Relaxed crystal structures

Mo3Al4B2 (P-3m1), relaxed in r2SCAN:
{"group": "P-3m1", "cell": {"a": 2.942, "c": 16.428}, "sites": [["Mo", "1a", 0, 0, 0], ["Mo", "2c", 0, 0, 0.4036], ["Al", "2d", "1/3", "2/3", 0.1312], ["Al", "2d", "1/3", "2/3", 0.7278], ["B", "2d", "1/3", "2/3", 0.5001]]}

Mo3Al4B2 (Cmmm), relaxed in r2SCAN:
{"group": "Cmmm", "cell": {"a": 3.098, "b": 22.882, "c": 3.243}, "sites": [["Mo", "2a", 0, 0, 0], ["Al", "4j", 0.5, 0.0617, 0.5], ["Al", "4i", 0, 0.1269, 0], ["Mo", "4j", 0.5, 0.1967, 0.5], ["B", "4i", 0, 0.229, 0]]}

Mo3Al4B2 (P21/m), relaxed in r2SCAN:
{"group": "P2_1/m", "cell": {"a": 10.734, "b": 3.068, "c": 7.139, "beta": 90.36}, "sites": [["Mo", "2e", 0.3064, 0.25, 0.0797], ["Mo", "2e", 0.0244, 0.25, 0.1677], ["Mo", "2e", 0.733, 0.25, 0.2683], ["B", "2e", 0.1567, 0.75, 0.0146], ["B", "2e", 0.8614, 0.75, 0.1168], ["Al", "2e", 0.2049, 0.75, 0.3339], ["Al", "2e", 0.9106, 0.75, 0.4256], ["Al", "2e", 0.5102, 0.75, 0.1661], ["Al", "2e", 0.6113, 0.75, 0.5429]]}

Mo3Al4B2 (C2/m), relaxed in r2SCAN:
{"group": "C2/m", "cell": {"a": 6.15, "b": 6.546, "c": 11.502, "beta": 97.68}, "sites": [["Mo", "4i", 0.2164, 0, 0.0001], ["Mo", "8j", 0.098, 0.252, 0.3921], ["Al", "4i", 0.1715, 0, 0.7444], ["Al", "4i", 0.2992, 0, 0.2554], ["Al", "8j", 0.0317, 0.2764, 0.1265], ["B", "4i", 0.1351, 0, 0.541], ["B", "4i", 0.3644, 0, 0.4582]]}

Mo3Al4B2 (C2/m), relaxed in r2SCAN:
{"group": "C2/m", "cell": {"a": 6.316, "b": 6.422, "c": 11.426, "beta": 97.84}, "sites": [["Al", "4g", 0, 0.2058, 0], ["Mo", "4i", 0.3377, 0, 0.115], ["Al", "4i", 0.7532, 0, 0.1279], ["Al", "8j", 0.0684, 0.2241, 0.2526], ["Mo", "4i", 0.3539, 0, 0.3912], ["Mo", "4i", 0.8454, 0, 0.394], ["B", "8j", 0.1154, 0.2493, 0.4579]]}

Mo3Al4B2 (C2), relaxed in r2SCAN:
{"group": "C2", "cell": {"a": 5.079, "b": 8.713, "c": 16.481, "beta": 90.51}, "sites": [["Mo", "2a", 0, 0, 0], ["Mo", "4c", 0.0017, 0.641, 0.5977], ["Mo", "4c", 0.0021, 0.9753, 0.5973], ["Mo", "4c", 0.0035, 0.3085, 0.5976], ["Mo", "4c", 0.2104, 0.793, 0.8681], ["Al", "2a", 0, 0.3312, 0], ["Al", "2a", 0, 0.6656, 0], ["Al", "4c", 0.1268, 0.8034, 0.2679], ["Al", "4c", 0.1548, 0.1427, 0.2703], ["Al", "4c", 0.1593, 0.4616, 0.2688], ["Al", "4c", 0.1958, 0.1342, 0.8685], ["Al", "4c", 0.1982, 0.47, 0.8693], ["B", "4c", 0.166, 0.8081, 0.4999], ["B", "4c", 0.1666, 0.1418, 0.4998], ["B", "4c", 0.1667, 0.4747, 0.4997]]}

Mo3Al4B2 (P2/c), relaxed in r2SCAN:
{"group": "P2/c", "cell": {"a": 4.495, "b": 45.583, "c": 4.49, "beta": 93.36}, "sites": [["Al", "4g", 0.7646, 0.0163, 0.951], ["Mo", "4g", 0.2948, 0.0489, 0.0458], ["Al", "4g", 0.7982, 0.0817, 0.9817], ["Al", "4g", 0.2987, 0.1144, 0.9905], ["Mo", "4g", 0.7943, 0.1466, 0.0311], ["Al", "4g", 0.2835, 0.1782, 0.9769], ["Al", "4g", 0.7694, 0.2103, 0.0123], ["Mo", "4g", 0.2527, 0.2446, -0.0015], ["B", "4g", 0.7503, 0.2611, 0.0002], ["B", "2e", 0, 0.2816, 0.25], ["B", "2f", 0.5, 0.7182, 0.25], ["Mo", "2f", 0.5, 0.2988, 0.25], ["Mo", "2e", 0, 0.7012, 0.25], ["Al", "2e", 0, 0.3321, 0.25], ["Al", "2f", 0.5, 0.6679, 0.25], ["Al", "2f", 0.5, 0.3632, 0.25], ["Al", "2e", 0, 0.6368, 0.25], ["Mo", "2e", 0, 0.3967, 0.25], ["Mo", "2f", 0.5, 0.6033, 0.25], ["B", "2f", 0.5, 0.4136, 0.25], ["B", "2e", 0, 0.5864, 0.25], ["B", "4g", 0.25, 0.4341, 0], ["Mo", "4g", 0.75, 0.4511, 0], ["Al", "4g", 0.25, 0.4845, 0]]}

Mo3Al4B2 (Cmcm), relaxed in r2SCAN:
{"group": "Cmcm", "cell": {"a": 3.133, "b": 23.507, "c": 12.57}, "sites": [["Al", "4a", 0, 0, 0], ["Al", "4c", 0, -0.0001, 0.25], ["Mo", "8f", 0, 0.5606, 0.1191], ["Al", "8f", 0, 0.568, 0.883], ["Al", "8f", 0, 0.1318, 0.0154], ["Al", "4c", 0, 0.1258, 0.25], ["Al", "4c", 0, 0.8721, 0.25], ["Mo", "8f", 0, 0.7015, 0.1271], ["Mo", "8f", 0, 0.6947, 0.8761], ["B", "8f", 0, 0.2296, 0.0015], ["B", "4c", 0, 0.2325, 0.25], ["B", "4c", 0, 0.7741, 0.25]]}

Mo3Al4B2 (P-1), relaxed in r2SCAN:
{"group": "P-1", "cell": {"a": 4.513, "b": 4.452, "c": 45.729, "alpha": 90.13, "beta": 89.75, "gamma": 88.37}, "sites": [["Al", "2i", 0.6835, 0.2505, 0.0012], ["Mo", "2i", 0.1894, 0.2514, 0.0337], ["Al", "2i", 0.8197, 0.7535, 0.0319], ["Al", "2i", 0.3172, 0.7515, 0.0649], ["Mo", "2i", 0.6883, 0.2562, 0.0631], ["Al", "2i", 0.1821, 0.2447, 0.0956], ["Al", "2i", 0.8101, 0.7485, 0.0977], ["Mo", "2i", 0.2969, 0.7362, 0.1307], ["Al", "2i", 0.6807, 0.2428, 0.1281], ["Al", "2i", 0.188, 0.2394, 0.161], ["Mo", "2i", 0.7992, 0.7438, 0.1607], ["Al", "2i", 0.2951, 0.7412, 0.1926], ["Al", "2i", 0.7101, 0.2442, 0.1934], ["Al", "2i", 0.2359, 0.243, 0.226], ["Al", "2i", 0.7853, 0.744, 0.2242], ["Mo", "2i", 0.7578, 0.2446, 0.259], ["Mo", "2i", 0.2644, 0.7437, 0.2588], ["B", "2i", 0.26, 0.2446, 0.2758], ["B", "2i", 0.7605, 0.7447, 0.2754], ["B", "2i", 0.5096, -0.0058, 0.2962], ["B", "2i", 0.0088, 0.4961, 0.296], ["Mo", "2i", 0.0082, -0.0048, 0.3129], ["Mo", "2i", 0.5084, 0.4959, 0.313], ["Al", "2i", 0.5066, -0.0035, 0.3466], ["Al", "2i", 0.007, 0.4961, 0.3465], ["Al", "2i", 0.0053, -0.0031, 0.3777], ["Al", "2i", 0.5056, 0.4972, 0.3777], ["Mo", "2i", 0.5039, -0.0021, 0.4108], ["Mo", "2i", 0.004, 0.4978, 0.4108], ["B", "2i", 0.0032, -0.0017, 0.4281], ["B", "2i", 0.5032, 0.4983, 0.428], ["B", "2i", 0.7523, 0.2488, 0.4491], ["B", "2i", 0.2523, 0.7488, 0.4491], ["Mo", "2i", 0.2516, 0.2491, 0.4643], ["Mo", "2i", 0.7516, 0.7492, 0.4643], ["Al", "2i", 0.75, 0.25, 0.5]]}

Mo3Al4B2 (C2/m), relaxed in r2SCAN:
{"group": "C2/m", "cell": {"a": 14.224, "b": 3.252, "c": 15.268, "beta": 103.03}, "sites": [["Mo", "2a", 0, 0, 0], ["Mo", "4i", 0.0274, 0, 0.2413], ["Mo", "4i", 0.0749, 0, 0.4488], ["Mo", "4i", 0.123, 0, 0.6527], ["Mo", "4i", 0.1823, 0, 0.8524], ["Al", "4i", 0.1971, 0, 0.0353], ["Al", "4i", 0.2389, 0, 0.2441], ["Al", "4i", 0.29, 0, 0.4477], ["Al", "4i", 0.3416, 0, 0.6552], ["Al", "4i", 0.3839, 0, 0.8661], ["Al", "4i", 0.4322, 0, 0.0997], ["B", "4i", 0.4044, 0, 0.24], ["B", "4i", 0.4547, 0, 0.4482], ["B", "4i", 0.4963, 0, 0.3423]]}
